Relaxed point defects in LaAsP4 (P21/m)

Each is one defect in a periodic cell, named by the atoms that it adds and removes. Nearby atoms may have rearranged, and its site needn't be the most stable one. Unless it was free, the lattice is the bulk crystal's, which may come from another functional.

One La vacancy (As8La7P32, charge -3), loosely relaxed in r2SCAN:
47
Lattice="-9.0864 0 -5.457 2.3556 0 -10.9432 1.1778 -9.8629 -5.4716" pbc="T T T"
P -4.281 -8.996 -18.938
As -2.621 -7.395 -18.554
P -5.066 -9.61 -17.021
P -5.068 -5.18 -17.024
P 0.105 -9.66 -16.87
P -3.235 -4.7 -15.896
La -6.859 -7.396 -15.637
La -1.607 -7.394 -15.521
As -0.651 -2.472 -14.228
As -5.643 -2.465 -14.133
P -4.013 -4.132 -13.979
P -4.041 -0.767 -13.977
P 1.042 -4.068 -13.947
P -5.414 -9.034 -13.401
P -5.414 -5.753 -13.402
P -0.314 -9.053 -13.331
As 1.312 -7.395 -13.3
P -0.314 -5.74 -13.33
As -3.758 -7.394 -13.125
La -2.705 -2.442 -11.794
La 2.516 -2.436 -11.728
P -6.293 -9.563 -11.542
P -6.295 -5.226 -11.544
P -1.11 -9.677 -11.433
P -1.108 -5.115 -11.431
P -4.453 -4.686 -10.457
P -4.41 -0.226 -10.423
P 0.73 -4.645 -10.307
P 0.774 -0.261 -10.301
La -2.854 -7.396 -10.053
As -1.828 -2.459 -8.757
As -6.821 -2.462 -8.66
P -5.22 -4.161 -8.508
P -0.136 -0.862 -8.476
P -5.191 -0.794 -8.507
P -0.181 -4.081 -8.443
As -0.044 -7.396 -8.034
P -6.637 -5.795 -7.997
P -1.599 -9.093 -7.894
P -1.599 -5.699 -7.896
La -3.88 -2.486 -6.33
La 1.336 -2.49 -6.261
P -2.25 -5.132 -5.928
P -5.631 -0.246 -4.983
P -0.404 -4.668 -4.829
P -0.451 -0.284 -4.836
P -1.36 -0.849 -2.972

One La vacancy (As8La7P32, charge -2, atomic moments summing to 0.5 μB), loosely relaxed in r2SCAN:
47
Lattice="-9.0864 0 -5.457 2.3556 0 -10.9432 1.1778 -9.8629 -5.4716" pbc="T T T"
P -4.293 -9.012 -18.951
As -2.646 -7.395 -18.574
La -6.551 -2.44 -17.183
P -5.074 -9.605 -17.028
P -5.074 -5.184 -17.027
P 0.102 -9.67 -16.883
P -3.234 -4.704 -15.91
La -6.886 -7.397 -15.648
La -1.619 -7.395 -15.54
As -0.647 -2.457 -14.233
As -5.637 -2.473 -14.133
P -4.005 -4.139 -13.989
P -4.044 -0.769 -13.986
P 1.015 -4.065 -13.915
P -5.407 -9.035 -13.419
P -5.406 -5.755 -13.419
P -0.332 -9.055 -13.331
As 1.307 -7.397 -13.335
P -0.332 -5.741 -13.329
As -3.754 -7.395 -13.12
La -2.722 -2.452 -11.797
La -7.721 -2.487 -11.712
P -6.292 -9.562 -11.557
P -6.293 -5.232 -11.557
P -1.116 -9.66 -11.421
P -1.114 -5.129 -11.42
P -4.464 -4.694 -10.464
P -4.413 -0.223 -10.44
P 0.73 -4.636 -10.317
P 0.743 -0.256 -10.288
La -2.852 -7.393 -10.048
As -1.825 -2.474 -8.76
As -6.817 -2.455 -8.659
P -5.224 -4.158 -8.515
P -5.184 -0.788 -8.52
P -0.158 -4.076 -8.441
P -0.161 -0.867 -8.446
P -6.649 -5.778 -8.006
P -1.545 -9.081 -7.888
As 0.035 -7.397 -7.857
P -1.544 -5.711 -7.888
La -3.899 -2.47 -6.33
P -2.253 -5.121 -5.939
P -5.64 -0.231 -4.991
P -0.437 -4.673 -4.815
P -0.45 -0.295 -4.848
P -1.335 -0.855 -2.972

One As vacancy (As7La8P32, charge +1), relaxed in r2SCAN:
47
Lattice="-9.0864 0 -5.457 2.3556 0 -10.9432 1.1778 -9.8629 -5.4716" pbc="T T T"
P -4.256 -8.946 -18.926
La -6.559 -2.508 -17.181
P -4.918 -9.274 -16.951
P -4.925 -5.512 -16.953
P 0.022 -9.613 -16.93
P -3.247 -4.621 -15.857
La -1.935 -7.399 -15.671
As -0.612 -2.48 -14.216
As -5.639 -2.357 -14.118
P 1.041 -4.099 -13.956
P -4.086 -4.11 -13.947
P -3.992 -0.697 -13.92
P -5.472 -9.043 -13.397
P -0.286 -9.008 -13.427
P -5.472 -5.75 -13.402
P -0.285 -5.785 -13.426
As 1.371 -7.397 -13.173
As -3.831 -7.396 -13.12
La -2.651 -2.488 -11.784
La -7.738 -2.424 -11.711
P -6.285 -9.625 -11.497
P -1.089 -9.595 -11.511
P -6.286 -5.17 -11.502
P -1.088 -5.2 -11.509
P -4.418 -4.75 -10.403
P -4.423 -0.311 -10.387
P 0.7 -0.289 -10.39
P 0.723 -4.656 -10.345
La -2.788 -7.398 -10.131
La 2.121 -7.399 -10.112
As -1.793 -2.452 -8.745
As -6.815 -2.576 -8.647
P -5.171 -4.233 -8.45
P -0.157 -4.081 -8.46
P -5.263 -0.819 -8.478
P -0.138 -0.834 -8.486
P -6.621 -5.839 -7.985
P -1.54 -9.067 -7.9
P -1.54 -5.727 -7.898
As 0.072 -7.396 -7.742
La -3.828 -2.442 -6.312
P -2.331 -5.18 -5.985
P -0.474 -4.643 -4.917
P -0.457 -0.278 -4.876
P -5.593 -0.182 -4.929
La 0.987 -7.397 -4.696
P -1.334 -0.85 -2.988

One As vacancy (As7La8P32, charge +3), loosely relaxed in r2SCAN:
47
Lattice="-9.0864 0 -5.457 2.3556 0 -10.9432 1.1778 -9.8629 -5.4716" pbc="T T T"
P -4.452 -9.119 -18.974
La -6.524 -2.49 -17.172
P -4.891 -9.191 -16.956
P -4.901 -5.598 -16.955
P 0.062 -9.651 -16.867
P -3.302 -4.578 -15.958
La -1.686 -7.4 -15.532
As -0.643 -2.477 -14.224
As -5.637 -2.433 -14.125
P -4.077 -4.15 -13.982
P -4.043 -0.732 -13.965
P 1.045 -4.047 -13.93
P -5.437 -8.989 -13.457
P -5.434 -5.803 -13.457
P -0.243 -9.049 -13.364
P -0.241 -5.747 -13.366
As 1.403 -7.398 -13.246
As -3.765 -7.397 -13.106
La -2.655 -2.517 -11.789
La -7.7 -2.44 -11.7
P -6.306 -9.599 -11.583
P -6.305 -5.192 -11.584
P -1.025 -9.587 -11.431
P -1.023 -5.209 -11.431
P -4.482 -0.358 -10.484
P -4.477 -4.791 -10.431
P 0.737 -0.337 -10.352
P 0.759 -4.58 -10.291
La -2.747 -7.398 -10.104
La 1.996 -7.399 -10.147
As -1.82 -2.457 -8.751
As -6.819 -2.497 -8.653
P -5.226 -4.198 -8.491
P -0.133 -0.885 -8.458
P -5.258 -0.78 -8.508
P -0.171 -4.06 -8.41
P -6.822 -5.663 -8.032
P -1.55 -9.088 -7.859
P -1.548 -5.707 -7.86
As 0.041 -7.398 -7.75
La -3.832 -2.411 -6.315
P -2.29 -5.144 -5.925
P -5.651 -0.139 -4.962
P -0.438 -4.591 -4.882
La 0.984 -7.397 -4.77
P -0.422 -0.353 -4.818
P -1.349 -0.874 -2.937

One As vacancy (As7La8P32, charge -1), loosely relaxed in r2SCAN:
47
Lattice="-9.0864 0 -5.457 2.3556 0 -10.9432 1.1778 -9.8629 -5.4716" pbc="T T T"
P -3.896 -8.926 -18.649
P -0.048 -9.54 -17.093
P -4.984 -9.599 -16.899
P -4.971 -5.222 -16.92
La -2.402 -7.396 -16.268
P -3.247 -4.537 -15.722
La -6.798 -7.402 -15.523
As -5.81 -2.423 -14.207
As -0.509 -2.47 -14.103
P 1.083 -4.174 -14.011
P -4.164 -4.033 -13.852
P -4.074 -0.886 -13.841
P -0.319 -8.977 -13.521
P -0.318 -5.814 -13.517
P -5.477 -9.073 -13.314
As -3.822 -7.395 -13.322
P -5.479 -5.721 -13.319
As 1.339 -7.396 -13.102
La 2.424 -2.466 -11.81
La -2.572 -2.487 -11.7
P -1.175 -9.54 -11.618
P -1.17 -5.248 -11.613
P -6.201 -9.598 -11.354
P -6.202 -5.194 -11.359
P 0.663 -4.726 -10.485
P 0.623 -0.181 -10.491
P -4.357 -4.62 -10.265
La -2.965 -7.394 -10.209
P -4.423 -0.396 -10.24
La -7.92 -7.397 -9.924
As -6.982 -2.504 -8.74
As -1.687 -2.464 -8.635
P -0.082 -4.153 -8.543
P -0.096 -0.756 -8.542
P -5.24 -4.035 -8.376
P -5.335 -0.898 -8.368
P -1.458 -8.987 -7.987
P -1.457 -5.806 -7.986
P -6.219 -5.871 -7.726
As 0.209 -7.396 -7.593
La 1.242 -2.464 -6.34
La -3.746 -2.439 -6.222
P -2.403 -5.254 -6.148
P -0.553 -4.75 -5.018
P -0.523 -0.208 -5.017
P -5.536 -0.303 -4.783
P -1.262 -0.778 -3.072

One As vacancy (As7La8P32, charge +2, atomic moments summing to 0.5 μB), loosely relaxed in r2SCAN:
47
Lattice="-9.0864 0 -5.457 2.3556 0 -10.9432 1.1778 -9.8629 -5.4716" pbc="T T T"
P -4.402 -9.07 -18.976
La -6.529 -2.496 -17.17
P -4.914 -9.223 -16.962
P -4.927 -5.561 -16.96
P 0.045 -9.646 -16.881
P -3.275 -4.627 -15.931
La -1.761 -7.398 -15.561
As -0.634 -2.485 -14.222
As -5.626 -2.409 -14.116
P -4.068 -4.141 -13.984
P -4.019 -0.71 -13.957
P 1.046 -4.069 -13.936
P -5.437 -9.008 -13.441
P -0.262 -9.037 -13.373
P -5.439 -5.785 -13.438
P -0.259 -5.759 -13.374
As 1.388 -7.399 -13.225
As -3.784 -7.395 -13.104
La -2.672 -2.499 -11.791
La -7.71 -2.436 -11.698
P -6.299 -9.604 -11.562
P -6.3 -5.186 -11.559
P -1.051 -9.605 -11.448
P -1.047 -5.19 -11.448
P -4.449 -0.304 -10.458
P -4.451 -4.781 -10.426
P 0.732 -0.312 -10.361
P 0.75 -4.609 -10.298
La -2.76 -7.398 -10.117
La 2.045 -7.399 -10.135
As -1.812 -2.451 -8.752
As -6.801 -2.521 -8.645
P -5.2 -4.221 -8.481
P -0.134 -0.864 -8.466
P -5.241 -0.788 -8.511
P -0.169 -4.065 -8.421
P -6.781 -5.705 -8.033
P -1.553 -9.084 -7.865
P -1.551 -5.712 -7.866
As 0.043 -7.398 -7.763
La -3.848 -2.432 -6.311
P -2.308 -5.15 -5.938
P -5.628 -0.151 -4.96
P -0.445 -4.62 -4.89
La 0.98 -7.398 -4.759
P -0.432 -0.325 -4.827
P -1.348 -0.869 -2.949

One P vacancy (As8La8P31, charge +1), relaxed in r2SCAN:
47
Lattice="-9.0864 0 -5.457 2.3556 0 -10.9432 1.1778 -9.8629 -5.4716" pbc="T T T"
As -2.63 -7.419 -18.582
P -4.093 -9.221 -18.207
P 0.082 -9.616 -16.976
P -5.09 -5.214 -16.928
P -3.248 -4.659 -15.847
La -1.666 -7.373 -15.586
As -5.716 -2.479 -14.138
P 1.122 -4.101 -13.98
P -4.071 -4.116 -13.936
P -4.08 -0.846 -13.933
P -5.493 -8.976 -13.518
P -0.27 -9.036 -13.38
P -5.41 -5.784 -13.404
P -0.232 -5.754 -13.396
As -3.786 -7.433 -13.178
As 1.39 -7.414 -13.193
La -2.561 -2.502 -11.809
La 2.504 -2.467 -11.745
P -6.323 -9.609 -11.629
P -1.044 -9.596 -11.453
P -6.247 -5.229 -11.497
P -1.085 -5.241 -11.487
P -4.409 -0.176 -10.73
P -4.41 -4.698 -10.393
P 0.725 -0.282 -10.367
P 0.676 -4.574 -10.321
La -2.907 -7.43 -10.108
La 2.025 -7.256 -10.108
La -7.929 -7.452 -10.045
P -5.437 -0.762 -8.875
As -6.938 -2.536 -8.764
As -1.831 -2.418 -8.723
P -5.243 -4.135 -8.495
P -0.125 -0.845 -8.476
P -0.237 -4.082 -8.447
P -1.435 -9.041 -7.921
P -6.631 -5.782 -7.885
P -1.566 -5.753 -7.891
As 0.126 -7.334 -7.595
La -3.94 -2.382 -6.362
La 1.258 -2.558 -6.3
P -2.344 -5.103 -5.991
P -0.444 -4.759 -4.937
P -5.717 -0.197 -4.924
P -0.358 -0.242 -4.906
As -2.86 -2.46 -3.353
P -1.224 -0.826 -3.018

One P vacancy (As8La8P31, charge +3), loosely relaxed in r2SCAN:
47
Lattice="-9.0864 0 -5.457 2.3556 0 -10.9432 1.1778 -9.8629 -5.4716" pbc="T T T"
As -3.069 -7.677 -18.473
P -0.014 -9.599 -17.026
P -4.386 -8.561 -16.851
P -5.126 -5.081 -16.845
P -3.246 -4.709 -15.776
La -1.599 -7.381 -15.525
As -5.659 -2.425 -14.282
P -3.686 -1.282 -14.266
P 1.176 -4.162 -13.999
P -4.103 -4.114 -13.885
P -5.474 -9.01 -13.501
P -0.275 -9.043 -13.366
P -0.192 -5.783 -13.382
P -5.457 -5.783 -13.333
As 1.412 -7.452 -13.177
As -3.809 -7.426 -13.143
La -2.447 -2.565 -11.756
La 2.321 -2.476 -11.797
P -6.308 -9.691 -11.612
P -1.069 -5.27 -11.493
P -1.063 -9.588 -11.448
P -6.242 -5.22 -11.418
P -4.64 -0.468 -10.69
P 0.623 -0.278 -10.405
P -4.409 -4.706 -10.301
P 0.657 -4.582 -10.3
La -8.028 -7.431 -10.074
La -2.812 -7.37 -10.112
La 2.08 -7.255 -10.087
As -6.966 -2.592 -8.716
As -1.848 -2.43 -8.655
P -5.423 -0.852 -8.67
P -0.148 -0.848 -8.478
P -5.256 -4.185 -8.395
P -0.229 -4.073 -8.418
P -1.476 -9.042 -7.955
P -1.564 -5.741 -7.902
P -6.756 -5.752 -7.808
As 0.092 -7.355 -7.618
La 1.305 -2.524 -6.293
La -3.898 -2.444 -6.263
P -2.38 -5.135 -6.011
P -0.467 -4.774 -4.992
P -0.367 -0.239 -4.933
P -5.723 -0.02 -4.93
As -2.782 -2.494 -3.266
P -1.208 -0.785 -3.034

One P vacancy (As8La8P31, charge -1), relaxed in r2SCAN:
47
Lattice="-9.0864 0 -5.457 2.3556 0 -10.9432 1.1778 -9.8629 -5.4716" pbc="T T T"
As -3.476 -8.683 -18.856
P 0.009 -9.524 -17.056
P -4.771 -9.229 -16.991
P -5.046 -4.999 -16.779
La -2.245 -7.365 -16.103
P -3.218 -4.508 -15.651
La -6.774 -7.312 -15.528
As -5.758 -2.394 -14.182
As -0.484 -2.428 -14.145
P 1.092 -4.136 -14.01
P -3.942 -0.94 -13.939
P -4.12 -4.01 -13.778
P -0.299 -8.943 -13.497
P -0.302 -5.788 -13.516
P -5.435 -9.042 -13.359
As -3.777 -7.38 -13.264
P -5.438 -5.707 -13.276
As 1.36 -7.361 -13.094
La 2.424 -2.41 -11.783
La -2.518 -2.48 -11.695
P -1.117 -9.537 -11.587
P -1.184 -5.262 -11.605
P -6.184 -9.577 -11.408
P -6.199 -5.158 -11.339
P 0.644 -4.679 -10.495
P 0.68 -0.156 -10.455
P -4.38 -0.346 -10.321
La -2.97 -7.451 -10.154
P -4.357 -4.676 -10.199
La -7.932 -7.353 -9.954
As -6.956 -2.507 -8.732
As -1.68 -2.424 -8.636
P -0.091 -4.12 -8.546
P -5.312 -0.874 -8.461
P -0.082 -0.726 -8.526
P -5.287 -4.115 -8.327
P -1.414 -8.979 -7.964
P -1.443 -5.786 -7.97
As 0.237 -7.367 -7.604
P -6.429 -5.837 -7.57
La -3.734 -2.452 -6.256
La 1.271 -2.421 -6.333
P -2.36 -5.235 -6.116
P -0.508 -4.709 -5.007
P -0.444 -0.162 -5
P -5.503 -0.37 -4.922
P -1.214 -0.757 -3.074

One P vacancy (As8La8P31, charge -3), relaxed in r2SCAN:
47
Lattice="-9.0864 0 -5.457 2.3556 0 -10.9432 1.1778 -9.8629 -5.4716" pbc="T T T"
As -3.074 -7.744 -18.925
P 0.026 -9.581 -17.038
P -5.031 -5.149 -16.863
P -5.227 -9.616 -16.713
La -2.074 -7.455 -15.956
P -3.203 -4.603 -15.757
La -6.787 -7.466 -15.509
As -0.523 -2.472 -14.114
As -5.641 -2.335 -14.145
P 1.093 -4.155 -13.978
P -4.107 -4.054 -13.893
P -3.892 -0.786 -13.896
P -0.317 -8.972 -13.52
P -0.32 -5.792 -13.476
P -5.409 -9.077 -13.319
P -5.444 -5.734 -13.336
As -3.778 -7.388 -13.233
As 1.34 -7.388 -13.09
La -2.71 -2.436 -11.773
La 2.471 -2.434 -11.763
La -7.708 -2.327 -11.744
P -1.242 -9.538 -11.649
P -1.181 -5.2 -11.576
P -6.118 -9.603 -11.354
P -6.223 -5.15 -11.409
P 0.678 -4.712 -10.473
P 0.697 -0.184 -10.444
P -4.392 -4.619 -10.273
P -4.542 -0.341 -10.34
La -3.076 -7.424 -10.11
La -7.848 -7.411 -9.921
As -1.696 -2.469 -8.747
As -6.922 -2.413 -8.688
P -0.065 -4.129 -8.537
P -0.103 -0.776 -8.538
P -5.276 -4.047 -8.387
P -5.214 -0.878 -8.346
P -1.442 -8.989 -7.957
P -1.42 -5.808 -7.958
P -6.563 -5.724 -7.832
As 0.239 -7.414 -7.582
La -3.662 -2.488 -6.256
P -2.303 -5.275 -6.079
P -0.577 -0.194 -5.056
P -0.462 -4.71 -4.962
P -5.458 -0.428 -4.912
P -1.271 -0.785 -3.098

One P vacancy (As8La8P31, charge +2, atomic moments summing to 0.5 μB), loosely relaxed in r2SCAN:
47
Lattice="-9.0864 0 -5.457 2.3556 0 -10.9432 1.1778 -9.8629 -5.4716" pbc="T T T"
As -3.082 -7.675 -18.576
P 0.054 -9.611 -16.956
P -4.401 -8.507 -16.876
P -5.11 -5.069 -16.846
P -3.221 -4.724 -15.784
La -1.699 -7.412 -15.602
P -3.645 -1.291 -14.35
As -5.605 -2.458 -14.311
P 1.147 -4.164 -13.974
P -4.055 -4.146 -13.882
P -5.439 -9.012 -13.539
P -0.313 -9.034 -13.358
P -0.276 -5.766 -13.421
P -5.401 -5.811 -13.312
As 1.343 -7.412 -13.162
As -3.76 -7.464 -13.078
La -2.518 -2.513 -11.759
La 2.307 -2.497 -11.781
P -6.329 -9.693 -11.674
La -7.676 -2.472 -11.714
P -1.154 -5.233 -11.525
P -1.075 -9.587 -11.42
P -6.224 -5.217 -11.419
P -4.985 -0.664 -10.903
P -4.572 -9.846 -10.46
P -4.402 -4.695 -10.283
P 0.613 -4.61 -10.346
P 0.683 -0.276 -10.316
La 2.12 -7.259 -10.102
La -7.997 -7.427 -10.017
La -2.82 -7.369 -10.043
As -6.963 -2.597 -8.651
As -1.833 -2.426 -8.664
P -5.398 -0.87 -8.736
P -5.256 -4.179 -8.378
P -0.197 -4.057 -8.433
P -0.151 -0.834 -8.417
P -1.435 -9.031 -7.891
P -1.521 -5.726 -7.864
P -6.75 -5.742 -7.809
As 0.143 -7.342 -7.592
La -3.885 -2.45 -6.261
P -2.338 -5.147 -5.967
P -0.431 -4.744 -4.949
P -0.364 -0.229 -4.923
As -2.786 -2.469 -3.25
P -1.189 -0.78 -3.019

One interstitial La atom (As8La9P32, charge +3), loosely relaxed in r2SCAN:
49
Lattice="-9.0864 0 -5.457 2.3556 0 -10.9432 1.1778 -9.8629 -5.4716" pbc="T T T"
P -4.163 -9.009 -18.781
P -0.111 -9.554 -17.069
P -4.96 -9.494 -16.84
P -4.946 -5.337 -16.825
La 1.458 -7.507 -15.689
P -3.209 -4.578 -15.702
La -2.339 -7.427 -15.58
La -6.797 -7.413 -15.427
As -5.771 -2.381 -14.239
As -0.593 -2.47 -14.14
P 0.971 -4.189 -14.003
P -4.138 -4.012 -13.867
P -4.073 -0.845 -13.892
P -0.425 -9.031 -13.42
P -0.394 -5.848 -13.431
P -5.604 -9.24 -13.349
P -5.59 -5.582 -13.349
As -4.159 -7.418 -12.922
As 1.189 -7.451 -12.771
La 2.402 -2.704 -11.794
La -2.591 -2.468 -11.681
P -1.222 -5.15 -11.576
P -1.206 -9.735 -11.544
P -6.285 -4.781 -11.488
P 0.466 -0.558 -10.549
La -6.251 -7.386 -10.397
P 0.615 -4.812 -10.395
P -4.41 -4.783 -10.344
P -4.402 -0.417 -10.263
La -2.541 -7.427 -10.175
As -6.948 -2.596 -8.76
As -1.845 -2.582 -8.607
P -0.285 -0.862 -8.554
P -0.099 -4.126 -8.469
P -5.247 -4.138 -8.435
P -5.327 -0.948 -8.416
P -1.32 -9.033 -7.896
P -1.343 -5.844 -7.858
P -6.513 -5.829 -7.824
As -4.786 -7.421 -7.714
As 0.369 -7.431 -7.467
La 1.215 -2.283 -6.34
La -3.872 -2.504 -6.2
P -2.386 -5.291 -6.039
P -7.498 -0.148 -6.006
P -0.555 -4.587 -5.006
P -5.615 -0.177 -4.863
P -0.523 -0.173 -4.923
P -1.245 -0.892 -3.013

One interstitial As atom (As9La8P32, charge +1), loosely relaxed in r2SCAN:
49
Lattice="-9.0864 0 -5.457 2.3556 0 -10.9432 1.1778 -9.8629 -5.4716" pbc="T T T"
P -4.222 -9.111 -18.76
P 0.098 -9.54 -17.172
P -4.976 -9.656 -16.82
P -4.977 -5.222 -16.817
As 0.595 -7.439 -16.11
P -3.203 -4.597 -15.66
La -2.262 -7.441 -15.556
La -6.773 -7.44 -15.535
As -5.775 -2.468 -14.211
As -0.566 -2.45 -14.081
P 0.977 -4.197 -14.007
P -4.077 -0.915 -13.875
P -4.155 -4.09 -13.808
P -0.364 -5.872 -13.452
P -0.369 -9.006 -13.445
P -5.55 -9.151 -13.279
P -5.552 -5.728 -13.28
As -3.995 -7.438 -13.051
As 1.324 -7.441 -13.007
La 2.449 -2.564 -11.811
P -1.181 -9.637 -11.556
P -1.176 -5.245 -11.559
La -2.616 -2.514 -11.643
P -6.271 -9.749 -11.346
P -6.273 -5.127 -11.348
P 0.696 -4.74 -10.526
P 0.637 -0.347 -10.457
P -4.391 -4.686 -10.285
P -4.382 -0.423 -10.191
La -2.904 -7.442 -10.149
La -7.925 -7.437 -10.018
As -6.953 -2.548 -8.739
P -0.001 -4.134 -8.578
As -1.739 -2.573 -8.601
P -0.203 -0.817 -8.531
P -5.255 -4.102 -8.403
P -5.333 -0.927 -8.337
P -1.249 -9.023 -8.083
P -1.243 -5.858 -8.085
As -4.958 -7.437 -7.763
P -6.577 -5.767 -7.815
As 0.399 -7.443 -7.651
La 1.266 -2.45 -6.342
P -2.25 -5.337 -6.234
La -3.797 -2.503 -6.174
P -0.487 -0.278 -5.05
P -0.533 -4.67 -4.988
P -5.568 -0.33 -4.813
P -1.185 -0.885 -3.105

One interstitial As atom (As9La8P32, charge +3), loosely relaxed in r2SCAN:
49
Lattice="-9.0864 0 -5.457 2.3556 0 -10.9432 1.1778 -9.8629 -5.4716" pbc="T T T"
P -4.178 -9.048 -18.822
P 0.132 -9.605 -16.976
P -5.04 -9.594 -16.943
P -5.041 -5.203 -16.943
As 1.035 -7.4 -16.022
P -3.243 -4.624 -15.825
La -6.798 -7.403 -15.634
La -2.079 -7.404 -15.549
As -5.708 -2.433 -14.173
As -0.56 -2.387 -14.182
P -4.033 -0.842 -13.956
P -4.093 -4.091 -13.934
P 0.951 -4.129 -13.891
As 0.92 -7.401 -13.47
P -0.618 -9.177 -13.43
P -5.477 -9.073 -13.407
P -5.476 -5.728 -13.409
P -0.616 -5.624 -13.435
As -3.9 -7.4 -13.063
La 2.494 -2.531 -11.754
La -2.726 -2.504 -11.735
P -6.251 -9.742 -11.527
P -6.254 -5.059 -11.53
P -1.173 -9.63 -11.421
P -1.169 -5.171 -11.424
P -4.41 -4.704 -10.39
P 0.738 -4.726 -10.415
P -4.421 -0.317 -10.354
P 0.714 -0.226 -10.282
La -7.483 -7.4 -10.178
La -2.852 -7.401 -10.09
As -1.733 -2.555 -8.702
As -6.888 -2.505 -8.7
P -5.212 -4.096 -8.489
P -0.017 -4.107 -8.497
P -5.272 -0.847 -8.464
P -0.227 -0.808 -8.415
P -1.346 -9.031 -7.954
P -1.342 -5.769 -7.956
P -6.533 -5.75 -7.878
As -4.9 -7.398 -7.704
As 0.293 -7.402 -7.679
La -3.91 -2.436 -6.268
La 1.319 -2.402 -6.283
P -2.218 -5.192 -6.036
P -5.586 -0.235 -4.914
P -0.444 -0.216 -4.941
P -0.457 -4.712 -4.813
P -1.202 -0.834 -3.025

One interstitial As atom (As9La8P32, charge +5), relaxed in r2SCAN:
49
Lattice="-9.0864 0 -5.457 2.3556 0 -10.9432 1.1778 -9.8629 -5.4716" pbc="T T T"
As -2.023 -8.624 -18.968
P -4.38 -9.073 -18.905
P 0.08 -9.56 -16.953
P -4.898 -9.156 -16.827
P -4.891 -5.649 -16.821
P -3.329 -4.553 -15.859
La -1.824 -7.402 -15.674
As -5.991 -2.719 -14.272
As -0.576 -2.45 -14.157
P 1.052 -4.103 -13.976
P -4.17 -4.106 -13.9
P -4.483 -1.084 -13.836
P -0.29 -9.009 -13.47
P -0.285 -5.778 -13.471
P -5.383 -8.978 -13.297
P -5.375 -5.829 -13.296
As -3.712 -7.407 -13.101
As 1.337 -7.395 -13.105
La 2.394 -2.46 -11.788
La -2.53 -2.411 -11.73
P -1.108 -9.657 -11.582
P -1.097 -5.128 -11.579
P -6.282 -9.561 -11.402
P -6.275 -5.236 -11.403
P 0.714 -4.636 -10.439
P -4.514 -0.385 -10.39
P 0.72 -0.305 -10.399
La -2.453 -7.387 -10.276
La 2.124 -7.399 -10.06
P -4.621 -4.683 -10.131
As -7.165 -2.234 -8.792
As -1.757 -2.479 -8.686
P -0.103 -4.096 -8.515
P -0.133 -0.822 -8.501
P -5.651 -3.865 -8.362
P -5.351 -0.836 -8.429
As -4.372 -6.195 -8.018
P -6.725 -5.739 -7.955
P -1.405 -9.021 -7.904
P -1.401 -5.761 -7.903
As 0.214 -7.393 -7.69
La 1.234 -2.455 -6.312
La -3.709 -2.51 -6.249
P -2.272 -5.227 -6.007
P -0.473 -0.287 -4.976
P -0.453 -4.614 -4.932
La 0.855 -7.397 -4.671
P -5.8 -0.26 -4.657
P -1.285 -0.824 -3.052

One interstitial As atom (As9La8P32, charge -1), loosely relaxed in r2SCAN:
49
Lattice="-9.0864 0 -5.457 2.3556 0 -10.9432 1.1778 -9.8629 -5.4716" pbc="T T T"
As -5.82 -9.33 -19.102
P -3.671 -9.126 -18.422
P -0.186 -9.582 -17.156
P -5.149 -5.234 -17.083
P -4.438 -9.66 -16.506
P -3.296 -4.732 -15.972
La -6.729 -7.507 -15.703
La -1.901 -7.436 -15.575
As -5.585 -2.36 -14.2
As -0.668 -2.443 -14.133
P -4.042 -4.159 -14.035
P -3.789 -0.903 -14.009
P 0.968 -4.07 -13.938
P -5.534 -5.723 -13.477
P -0.356 -8.965 -13.44
P -0.463 -5.698 -13.422
P -5.526 -9.088 -13.314
As 1.266 -7.291 -13.173
As -3.931 -7.391 -13.145
La -7.642 -2.121 -11.903
La 2.416 -2.437 -11.76
La -2.753 -2.523 -11.75
P -1.175 -9.602 -11.556
P -6.421 -5.075 -11.623
P -1.15 -5.08 -11.472
P -6.365 -9.557 -11.38
P 0.463 -0.223 -10.555
P -4.572 -4.689 -10.47
P 0.745 -4.722 -10.378
La -2.839 -7.32 -10.176
P -3.993 -0.449 -9.73
As -1.845 -2.604 -8.793
As -6.999 -2.463 -8.786
P -0.327 -0.845 -8.641
P -5.365 -4.12 -8.546
P -0.052 -4.076 -8.475
P -1.593 -9.043 -8.067
P -5.337 -0.951 -8.134
P -6.678 -5.841 -8.037
As 0.136 -7.473 -7.931
P -1.419 -5.742 -7.935
As -4.792 -7.211 -7.701
La -3.718 -2.575 -6.225
P -2.194 -5.344 -5.954
P -0.522 -0.256 -4.964
P -5.591 -0.163 -4.982
La 0.681 -7.26 -4.852
P -0.476 -4.427 -4.915
P -1.365 -0.821 -3.056

One interstitial As atom (As9La8P32, charge -3), loosely relaxed in r2SCAN:
49
Lattice="-9.0864 0 -5.457 2.3556 0 -10.9432 1.1778 -9.8629 -5.4716" pbc="T T T"
P -4.268 -9.038 -18.808
P -0.095 -9.587 -17.263
P -5.12 -9.649 -16.939
P -4.922 -5.156 -16.792
P -3.081 -4.569 -15.732
La -6.829 -7.451 -15.532
La -1.725 -7.466 -15.532
As 1.152 -8.132 -15.12
As -5.731 -2.455 -14.26
As -0.656 -2.446 -14.19
P 0.997 -4.097 -14.015
P -4.032 -4.03 -13.886
P -4.092 -0.847 -13.895
P -1.081 -9.8 -13.507
P -0.2 -5.832 -13.37
P -5.538 -9.05 -13.299
P -5.441 -5.669 -13.348
As -3.883 -7.396 -13.11
As 1.733 -7.063 -12.999
La 2.455 -2.545 -11.806
La -2.585 -2.437 -11.579
P -1.095 -5.195 -11.521
P -6.207 -4.933 -11.481
P -6.329 -9.635 -11.38
P -1.031 -9.297 -11.409
P -0.074 -1.203 -10.731
P 0.771 -4.828 -10.422
P -4.367 -4.612 -10.291
P -4.486 -0.251 -10.292
La -2.893 -7.392 -10.107
La -7.653 -7.132 -10.025
As -6.98 -2.484 -8.85
P -0.156 -0.45 -8.687
P 0.079 -4.377 -8.449
P -5.204 -3.964 -8.415
As -1.484 -2.716 -8.357
P -5.38 -0.849 -8.429
P -1.329 -9.022 -8.048
P -1.338 -5.937 -7.881
P -6.479 -5.655 -7.773
As -4.94 -7.4 -7.636
As 0.338 -7.516 -7.546
La 1.088 -2.382 -6.516
La -3.548 -2.259 -6.32
P -2.309 -5.252 -6.089
P -0.504 -4.626 -4.978
P -0.474 -0.305 -4.958
P -5.618 -0.26 -4.852
P -1.287 -0.896 -3.055
